Relaxed structures from a DFT study of Ge on Mo's site at the stacking fault on (110) in MoSi2 (I4/mmm)

They can include metastable forms and reference structures, such as a clean host or a free molecule. Learned potentials proposed many of the starting structures, and made any amorphous part.

A guest at one site (GeMo43Si88), relaxed in r2SCAN:
132
Lattice="9.035 0 0 4.4965 7.8366 0 -2.2587 0 24.8242" pbc="T T T"
Si 1.114 0.645 1.169
Si 5.633 0.646 1.169
Mo 3.383 1.959 1.171
Mo 7.901 1.959 1.172
Si 5.652 3.273 1.169
Si 10.168 3.273 1.169
Si 3.363 4.564 1.169
Si 7.882 4.565 1.169
Mo 5.631 5.878 1.172
Mo 10.149 5.878 1.175
Si 7.9 7.191 1.169
Si 12.416 7.191 1.169
Mo -0.001 0 3.434
Mo 4.518 0.001 3.436
Si 2.27 1.314 3.42
Si 6.787 1.313 3.43
Si 4.497 2.604 3.421
Si 9.015 2.606 3.43
Mo 2.248 3.918 3.436
Mo 6.768 3.919 3.433
Si 4.516 5.233 3.429
Si 9.036 5.233 3.434
Si 6.747 6.523 3.429
Si 11.262 6.523 3.434
Si 1.103 0.639 5.669
Si 5.636 0.642 5.687
Mo 3.384 1.959 5.69
Mo 7.9 1.959 5.697
Si 5.664 3.28 5.668
Si 10.165 3.277 5.686
Si 3.362 4.567 5.684
Si 7.881 4.564 5.703
Mo 5.632 5.877 5.692
Mo 10.149 5.878 5.711
Si 7.902 7.189 5.684
Si 12.418 7.192 5.703
Si 2.227 1.298 7.874
Si 4.54 2.624 7.872
Mo 0.007 0.001 7.955
Si 6.794 1.306 7.958
Si 9.008 2.613 7.959
Mo 2.229 3.927 7.958
Mo 6.761 3.919 7.955
Si 4.513 5.233 7.95
Si 9.028 5.223 7.964
Si 6.751 6.524 7.95
Si 11.271 6.533 7.964
Mo 9.034 7.83 7.959
Ge 3.385 1.956 9.981
Si 5.734 0.593 10.24
Mo 7.9 1.959 10.228
Si 1.034 3.324 10.24
Si 3.372 4.587 10.201
Si 7.886 4.58 10.226
Mo 5.631 5.878 10.211
Mo 10.149 5.878 10.226
Si 3.378 7.174 10.225
Si 7.891 7.166 10.205
Si 1.127 0.636 10.262
Si 5.641 3.282 10.26
Si 3.38 0.687 12.413
Si 3.384 3.229 12.413
Si 7.871 3.298 12.45
Si 7.928 0.62 12.45
Mo 1.101 1.943 12.465
Mo 5.663 1.974 12.465
Si 5.649 4.559 12.463
Si 10.17 4.563 12.469
Mo 3.366 5.861 12.451
Mo 7.894 5.891 12.452
Si 5.612 7.195 12.463
Si 10.125 7.191 12.469
Mo 2.252 0.002 14.687
Si -0.001 1.321 14.7
Si 4.53 1.308 14.693
Si 2.234 2.61 14.693
Si 6.766 2.597 14.7
Mo 4.512 3.916 14.687
Mo 9.019 3.927 14.693
Si 2.262 5.225 14.7
Si 6.776 5.232 14.7
Si 4.484 6.522 14.699
Si 8.999 6.53 14.7
Mo 11.277 7.827 14.693
Si -1.146 0.642 16.959
Si 3.37 0.645 16.955
Mo 1.124 1.959 16.952
Mo 5.641 1.959 16.952
Si 3.395 3.273 16.954
Si 7.911 3.276 16.959
Si 1.103 4.563 16.959
Si 5.618 4.563 16.955
Mo 3.372 5.876 16.956
Mo 7.889 5.879 16.956
Si 5.643 7.191 16.955
Si 10.158 7.191 16.959
Mo 2.258 0 19.215
Mo 6.776 0 19.216
Si 0.01 1.314 19.215
Si 4.527 1.313 19.215
Si 2.238 2.604 19.215
Si 6.755 2.604 19.215
Mo 4.507 3.917 19.216
Mo 9.024 3.918 19.215
Si 2.258 5.232 19.216
Si 6.775 5.232 19.216
Si 4.486 6.523 19.216
Si 9.003 6.523 19.216
Si -1.144 0.646 21.475
Si 3.373 0.646 21.475
Mo 1.124 1.959 21.476
Mo 5.642 1.959 21.476
Si 3.392 3.273 21.475
Si 7.91 3.273 21.475
Si 1.104 4.564 21.475
Si 5.622 4.564 21.475
Mo 3.372 5.878 21.476
Mo 7.89 5.877 21.476
Si 5.641 7.191 21.475
Si 10.158 7.191 21.475
Mo 2.259 0 23.737
Mo 6.776 0 23.737
Si 0.01 1.314 23.734
Si 4.527 1.314 23.734
Si 2.239 2.605 23.733
Si 6.756 2.605 23.734
Mo 4.507 3.919 23.737
Mo 9.024 3.919 23.736
Si 2.258 5.232 23.734
Si 6.776 5.232 23.735
Si 4.487 6.523 23.734
Si 9.004 6.523 23.735

A guest at one site (GeMo43Si88), relaxed in r2SCAN:
132
Lattice="9.035 0 0 4.4965 7.8366 0 -2.2587 0 24.8242" pbc="T T T"
Si 1.117 0.647 1.141
Si 12.413 7.189 1.141
Si 5.63 0.646 1.158
Mo 3.387 1.962 1.168
Mo 7.899 1.961 1.176
Si 5.651 3.273 1.162
Si 10.168 3.274 1.158
Si 3.362 4.563 1.158
Si 7.879 4.563 1.162
Mo 5.632 5.876 1.176
Mo 10.143 5.875 1.168
Si 7.9 7.19 1.158
Mo -0.001 0 3.408
Mo 4.516 0 3.434
Si 2.285 1.324 3.382
Si 6.779 1.315 3.416
Si 4.501 2.608 3.429
Si 9.016 2.61 3.415
Mo 2.247 3.918 3.433
Si 4.514 5.226 3.416
Si 9.029 5.229 3.429
Si 6.751 6.522 3.416
Si 11.245 6.513 3.382
Mo 6.765 3.918 3.467
Si 1.167 0.68 5.519
Si 12.36 7.156 5.52
Si 5.626 0.65 5.693
Mo 7.913 1.936 5.719
Mo 3.381 1.959 5.692
Si 5.647 3.271 5.702
Si 10.165 3.277 5.692
Si 3.365 4.559 5.692
Si 7.883 4.566 5.702
Mo 5.616 5.9 5.719
Mo 10.146 5.877 5.69
Si 7.903 7.186 5.694
Ge 4.492 7.834 7.671
Mo 4.519 0 7.994
Si 2.309 1.337 7.965
Si 6.733 1.368 7.996
Si 4.488 2.607 7.972
Si 8.999 2.671 8.002
Mo 2.249 3.919 7.972
Mo 6.766 3.919 7.998
Si 4.534 5.164 8.002
Si 9.043 5.229 7.972
Si 6.798 6.471 7.997
Si 11.222 6.498 7.96
Si 5.675 0.646 10.241
Mo 3.356 1.948 10.231
Mo 7.919 1.976 10.245
Si 1.113 3.264 10.248
Si 5.596 3.271 10.237
Si 3.386 4.573 10.248
Si 7.938 4.566 10.238
Mo 5.616 5.862 10.245
Mo 10.179 5.89 10.231
Si 7.86 7.19 10.242
Si 1.088 0.648 10.28
Si 3.413 7.19 10.279
Mo 5.635 1.958 12.44
Mo 7.898 5.879 12.441
Si 3.402 0.645 12.454
Si 7.917 0.651 12.47
Mo 1.121 1.968 12.461
Si 3.361 3.27 12.458
Si 7.872 3.275 12.456
Si 5.661 4.562 12.456
Si 10.172 4.567 12.458
Mo 3.377 5.869 12.46
Si 5.616 7.186 12.47
Si 10.131 7.193 12.454
Mo 6.773 0.001 14.683
Si 0.013 1.311 14.704
Si 4.529 1.312 14.7
Si 2.238 2.607 14.703
Si 6.752 2.607 14.7
Mo 4.509 3.917 14.682
Mo 9.023 3.919 14.682
Si 2.259 5.229 14.703
Si 6.78 5.23 14.7
Si 4.484 6.526 14.704
Si 9.003 6.524 14.699
Mo 6.758 7.835 14.684
Mo 1.125 1.959 16.949
Mo 5.642 1.959 16.948
Mo 3.372 5.878 16.949
Mo 7.89 5.878 16.949
Si -1.146 0.644 16.959
Si 3.372 0.645 16.959
Si 3.396 3.275 16.958
Si 7.913 3.274 16.957
Si 1.101 4.562 16.958
Si 5.619 4.562 16.957
Si 5.644 7.193 16.958
Si 10.16 7.192 16.959
Mo 2.259 0 19.211
Mo 6.776 0 19.21
Si 0.011 1.314 19.214
Si 4.529 1.315 19.214
Si 2.238 2.604 19.214
Si 6.755 2.604 19.213
Mo 4.507 3.919 19.21
Mo 9.025 3.918 19.21
Si 2.259 5.233 19.214
Si 6.776 5.233 19.213
Si 4.486 6.522 19.214
Si 9.003 6.522 19.214
Si -1.144 0.645 21.468
Si 3.373 0.646 21.47
Mo 1.124 1.959 21.472
Mo 5.642 1.959 21.472
Si 3.393 3.273 21.47
Si 7.91 3.273 21.47
Si 1.104 4.564 21.47
Si 5.621 4.563 21.469
Mo 3.372 5.878 21.472
Mo 7.889 5.877 21.472
Si 5.64 7.191 21.47
Si 10.158 7.191 21.469
Mo 2.258 0 23.733
Mo 6.776 0 23.732
Si 0.011 1.315 23.724
Si 4.526 1.314 23.725
Si 2.24 2.606 23.724
Si 6.755 2.605 23.725
Mo 4.507 3.918 23.735
Mo 9.024 3.918 23.733
Si 2.258 5.231 23.725
Si 6.773 5.231 23.725
Si 4.487 6.522 23.725
Si 9.002 6.522 23.723

A guest at one site (GeMo43Si88), relaxed in r2SCAN:
132
Lattice="9.035 0 0 4.4965 7.8366 0 -2.2587 0 24.8242" pbc="T T T"
Si 1.106 0.64 1.131
Si 5.637 0.646 1.15
Mo 3.383 1.959 1.14
Si 5.66 3.278 1.131
Si 10.164 3.272 1.149
Si 7.896 7.187 1.15
Mo 7.9 1.959 1.169
Si 3.366 4.567 1.15
Si 7.881 4.564 1.161
Mo 5.631 5.877 1.169
Mo 10.149 5.878 1.203
Si 12.416 7.19 1.161
Si 2.248 1.302 3.292
Si 4.518 2.616 3.292
Mo 0.014 0.008 3.434
Mo 4.512 0.008 3.446
Si 6.784 1.31 3.424
Si 9.016 2.608 3.423
Mo 2.253 3.91 3.447
Mo 6.752 3.911 3.434
Si 4.513 5.232 3.425
Si 9.023 5.226 3.433
Si 6.749 6.523 3.424
Si 11.274 6.529 3.433
Ge 3.383 1.958 5.614
Si 1.058 0.616 5.708
Si 5.69 0.584 5.712
Mo 7.9 1.959 5.711
Si 5.707 3.302 5.708
Si 10.111 3.333 5.712
Si 3.336 4.646 5.714
Si 7.875 4.56 5.702
Mo 5.631 5.877 5.712
Mo 10.148 5.878 5.714
Si 7.926 7.108 5.714
Si 12.422 7.194 5.702
Mo 0.012 0.007 7.985
Mo 4.515 0 7.991
Si 6.786 1.308 7.983
Si 9.016 2.61 7.983
Mo 2.251 3.919 7.991
Mo 6.755 3.912 7.985
Si 4.515 5.228 7.985
Si 9.021 5.223 7.98
Si 6.748 6.527 7.985
Si 11.277 6.532 7.98
Si 2.273 1.314 8.069
Si 4.493 2.606 8.069
Si 1.132 0.643 10.245
Si 5.669 0.647 10.24
Mo 7.9 1.959 10.226
Si 1.097 3.272 10.24
Si 5.634 3.276 10.246
Si 3.397 4.568 10.242
Si 7.902 4.564 10.229
Mo 5.631 5.878 10.233
Mo 10.149 5.878 10.198
Si 3.36 7.191 10.23
Si 7.865 7.187 10.241
Mo 3.383 1.96 10.258
Si 7.918 0.648 12.448
Mo 1.12 1.962 12.437
Mo 5.645 1.956 12.438
Si 7.882 3.271 12.448
Si 10.165 4.572 12.446
Mo 3.368 5.881 12.436
Mo 7.894 5.874 12.435
Si 10.132 7.184 12.447
Si 3.406 0.644 12.456
Si 3.359 3.274 12.457
Si 5.652 4.566 12.453
Si 5.61 7.19 12.453
Mo 2.258 0 14.674
Mo 6.776 -0.001 14.677
Si 0.011 1.312 14.693
Si 4.53 1.311 14.694
Si 2.235 2.606 14.693
Si 6.755 2.606 14.693
Mo 4.507 3.918 14.675
Mo 9.024 3.918 14.676
Si 2.26 5.23 14.693
Si 6.778 5.229 14.694
Si 4.484 6.525 14.694
Si 9.002 6.524 14.693
Si -1.147 0.644 16.95
Mo 1.124 1.958 16.941
Mo 5.641 1.96 16.942
Si 7.913 3.274 16.95
Mo 3.373 5.877 16.941
Mo 7.889 5.878 16.941
Si 10.161 7.192 16.95
Si 3.37 0.644 16.951
Si 3.395 3.274 16.95
Si 1.101 4.562 16.95
Si 5.619 4.562 16.95
Si 5.643 7.193 16.951
Mo 2.259 0 19.205
Mo 6.776 0 19.204
Si 0.011 1.314 19.205
Si 4.528 1.314 19.206
Si 2.238 2.604 19.205
Si 6.755 2.604 19.206
Mo 4.508 3.919 19.205
Mo 9.025 3.918 19.205
Si 2.259 5.232 19.206
Si 6.777 5.233 19.206
Si 4.486 6.522 19.206
Si 9.003 6.522 19.206
Si -1.146 0.644 21.46
Si 3.373 0.645 21.462
Mo 1.124 1.959 21.466
Mo 5.641 1.959 21.468
Si 3.394 3.274 21.46
Si 7.91 3.274 21.462
Si 1.103 4.564 21.462
Si 5.623 4.564 21.462
Mo 3.372 5.877 21.468
Mo 7.89 5.877 21.469
Si 5.641 7.191 21.462
Si 10.157 7.19 21.462
Si 0.007 1.312 23.704
Si 4.528 1.313 23.719
Si 2.241 2.606 23.704
Si 6.755 2.605 23.719
Mo 4.51 3.92 23.729
Mo 9.023 3.921 23.734
Si 2.258 5.233 23.719
Si 6.777 5.233 23.723
Si 4.487 6.522 23.719
Si 9.003 6.522 23.723
Mo 6.757 7.834 23.734
Mo 11.269 7.835 23.729

A guest at one site (GeMo43Si88), relaxed in r2SCAN:
132
Lattice="9.035 0 0 4.4965 7.8366 0 -2.2587 0 24.8242" pbc="T T T"
Ge 3.382 1.961 1.126
Si 1.061 0.614 1.175
Si 5.693 0.582 1.181
Mo 7.9 1.959 1.178
Si 5.705 3.304 1.174
Si 10.107 3.336 1.181
Si 3.338 4.648 1.181
Si 7.878 4.563 1.175
Mo 5.631 5.878 1.178
Mo 10.149 5.878 1.179
Si 7.924 7.108 1.181
Si 12.419 7.193 1.175
Mo 0.018 0.01 3.449
Mo 4.518 0 3.45
Mo 2.248 3.918 3.449
Mo 6.748 3.908 3.449
Si 9.021 5.224 3.449
Si 11.276 6.531 3.449
Si 6.783 1.311 3.456
Si 9.018 2.607 3.456
Si 4.513 5.23 3.456
Si 6.749 6.524 3.456
Si 2.267 1.313 3.556
Si 4.499 2.605 3.556
Si 1.107 0.641 5.736
Si 5.634 0.646 5.727
Mo 3.383 1.959 5.744
Mo 7.9 1.959 5.718
Si 5.659 3.277 5.736
Si 10.167 3.272 5.727
Si 3.364 4.565 5.727
Si 7.876 4.561 5.715
Mo 5.631 5.878 5.718
Mo 10.149 5.878 5.687
Si 7.898 7.19 5.727
Si 12.421 7.194 5.715
Mo -0.001 -0.001 7.983
Si 2.269 1.31 7.994
Si 6.789 1.311 7.981
Si 4.498 2.608 7.994
Si 9.012 2.607 7.981
Mo 2.246 3.921 7.981
Mo 6.768 3.919 7.983
Si 4.52 5.231 7.981
Si 9.037 5.231 7.977
Si 6.743 6.524 7.981
Si 11.261 6.525 7.977
Mo 9.016 7.834 7.981
Si 1.141 0.646 10.227
Si 5.661 0.647 10.226
Mo 3.383 1.959 10.224
Mo 7.9 1.959 10.223
Si 1.105 3.272 10.226
Si 5.625 3.272 10.228
Si 3.391 4.566 10.226
Si 7.909 4.566 10.225
Mo 5.631 5.877 10.224
Mo 10.149 5.878 10.221
Si 3.353 7.189 10.225
Si 7.871 7.189 10.226
Si 3.402 0.647 12.437
Si 7.919 0.647 12.436
Mo 1.124 1.959 12.431
Mo 5.641 1.959 12.432
Si 3.363 3.271 12.437
Si 7.881 3.271 12.436
Si 5.65 4.566 12.437
Si 10.168 4.566 12.436
Mo 3.372 5.877 12.432
Mo 7.89 5.877 12.431
Si 5.612 7.189 12.437
Si 10.129 7.188 12.436
Mo 2.258 0 14.67
Si 0.011 1.311 14.679
Si 4.529 1.311 14.68
Si 2.236 2.606 14.679
Si 6.753 2.606 14.68
Mo 4.507 3.918 14.67
Mo 9.024 3.918 14.67
Si 2.26 5.23 14.68
Si 6.778 5.23 14.68
Si 4.484 6.525 14.68
Si 9.001 6.524 14.68
Mo 11.271 7.836 14.67
Si -1.148 0.643 16.934
Si 3.371 0.643 16.936
Mo 1.124 1.959 16.934
Mo 5.642 1.959 16.936
Si 3.396 3.275 16.934
Si 7.912 3.275 16.936
Si 1.101 4.563 16.936
Si 5.62 4.563 16.936
Mo 3.372 5.877 16.935
Mo 7.89 5.877 16.937
Si 5.644 7.192 16.936
Si 10.16 7.192 16.936
Si 0.009 1.313 19.178
Si 4.529 1.314 19.193
Si 2.24 2.605 19.178
Si 6.754 2.605 19.193
Mo 4.51 3.92 19.199
Mo 9.023 3.921 19.202
Si 2.259 5.234 19.193
Si 6.777 5.233 19.196
Si 4.486 6.521 19.193
Si 9.003 6.522 19.197
Mo 6.757 7.834 19.202
Mo 11.27 7.835 19.199
Si -1.152 0.641 21.431
Si 3.378 0.647 21.447
Mo 1.124 1.959 21.434
Si 3.401 3.278 21.431
Si 7.906 3.272 21.448
Si 1.107 4.567 21.447
Si 5.638 7.188 21.448
Mo 5.641 1.959 21.463
Si 5.622 4.564 21.459
Mo 3.372 5.878 21.463
Mo 7.89 5.878 21.496
Si 10.158 7.191 21.46
Si -0.004 1.305 23.596
Si 2.253 2.613 23.596
Mo 2.256 0.006 23.736
Mo 6.792 0.009 23.728
Si 4.524 1.31 23.72
Si 6.759 2.608 23.72
Mo 4.492 3.91 23.728
Mo 9.028 3.913 23.737
Si 2.253 5.231 23.72
Si 6.763 5.225 23.729
Si 4.491 6.524 23.72
Si 9.017 6.53 23.729

A guest at one site (GeMo43Si88), relaxed in r2SCAN:
132
Lattice="9.035 0 0 4.4965 7.8366 0 -2.2587 0 24.8242" pbc="T T T"
Si 1.118 0.648 1.191
Mo 7.884 1.949 1.184
Mo 3.384 1.956 1.179
Si 5.647 3.271 1.192
Si 10.155 3.265 1.184
Si 3.376 4.571 1.184
Si 7.885 4.566 1.191
Mo 5.648 5.887 1.184
Mo 10.147 5.88 1.179
Si 12.413 7.188 1.192
Si 5.641 0.65 1.303
Si 7.891 7.186 1.303
Mo 2.248 3.918 3.419
Mo 0 0 3.451
Mo 4.517 0 3.478
Si 2.265 1.313 3.463
Si 6.793 1.318 3.476
Si 4.5 2.607 3.463
Si 9.013 2.604 3.451
Mo 6.765 3.918 3.451
Si 4.518 5.233 3.451
Si 9.032 5.23 3.463
Si 6.738 6.519 3.476
Si 11.266 6.524 3.463
Si 1.111 0.645 5.717
Si 5.631 0.645 5.732
Mo 3.381 1.963 5.712
Mo 7.903 1.961 5.715
Si 5.654 3.275 5.717
Si 10.172 3.275 5.713
Si 3.36 4.562 5.714
Si 7.878 4.562 5.717
Mo 5.629 5.876 5.715
Mo 10.151 5.875 5.712
Si 7.9 7.192 5.732
Si 12.42 7.193 5.717
Mo 0.001 0.001 7.98
Mo 4.518 0 7.982
Si 2.271 1.313 7.975
Si 6.79 1.313 7.976
Si 4.495 2.608 7.975
Si 9.014 2.608 7.974
Mo 2.248 3.919 7.979
Mo 6.766 3.919 7.98
Si 4.518 5.23 7.974
Si 9.037 5.23 7.975
Si 6.742 6.525 7.976
Si 11.262 6.525 7.975
Si 1.143 0.648 10.218
Si 5.661 0.647 10.22
Mo 3.383 1.959 10.22
Mo 7.901 1.959 10.22
Si 1.105 3.271 10.218
Si 5.623 3.271 10.218
Si 3.391 4.565 10.218
Si 7.909 4.566 10.218
Mo 5.631 5.877 10.219
Mo 10.149 5.878 10.22
Si 3.353 7.189 10.218
Si 7.87 7.189 10.22
Si 3.402 0.648 12.428
Si 7.919 0.647 12.429
Mo 1.124 1.959 12.428
Mo 5.642 1.959 12.428
Si 3.364 3.271 12.429
Si 7.881 3.271 12.429
Si 5.65 4.566 12.429
Si 10.167 4.565 12.429
Mo 3.372 5.877 12.428
Mo 7.89 5.877 12.428
Si 5.611 7.189 12.427
Si 10.13 7.189 12.429
Mo 2.259 0 14.665
Mo 6.776 -0.001 14.667
Si 0.011 1.312 14.672
Si 4.531 1.312 14.671
Si 2.236 2.607 14.672
Si 6.754 2.607 14.673
Mo 4.506 3.918 14.667
Mo 9.024 3.918 14.668
Si 2.259 5.229 14.673
Si 6.778 5.229 14.673
Si 4.483 6.524 14.671
Si 9.002 6.524 14.672
Si -1.148 0.644 16.93
Si 3.373 0.645 16.916
Mo 1.122 1.962 16.935
Mo 5.644 1.96 16.932
Si 3.395 3.275 16.93
Si 7.913 3.275 16.933
Si 1.101 4.562 16.934
Si 5.619 4.561 16.93
Mo 3.37 5.876 16.932
Mo 7.891 5.874 16.935
Si 5.641 7.191 16.915
Si 10.162 7.192 16.93
Mo 2.259 0 19.169
Mo 6.776 0 19.196
Si 0.006 1.313 19.184
Si 4.535 1.318 19.172
Si 2.241 2.607 19.184
Si 6.754 2.604 19.196
Mo 4.507 3.918 19.196
Mo 9.025 3.918 19.228
Si 2.26 5.233 19.196
Si 6.773 5.229 19.184
Si 4.479 6.519 19.171
Si 9.008 6.524 19.184
Si 3.381 0.65 21.344
Si 5.632 7.186 21.344
Si -1.141 0.648 21.455
Mo 5.624 1.949 21.463
Mo 1.126 1.957 21.468
Si 3.388 3.271 21.456
Si 7.897 3.265 21.464
Si 1.117 4.571 21.464
Si 5.626 4.565 21.455
Mo 3.389 5.887 21.463
Mo 7.888 5.88 21.468
Si 10.154 7.188 21.456
Ge 2.259 0 23.736
Mo 6.776 0 23.736
Si 4.582 1.345 23.736
Si -0.051 1.377 23.736
Si 6.754 2.603 23.736
Si 2.214 2.689 23.736
Mo 4.507 3.918 23.736
Mo 9.024 3.918 23.736
Si 6.8 5.147 23.736
Si 2.26 5.233 23.736
Si 4.432 6.492 23.735
Si 9.065 6.459 23.736
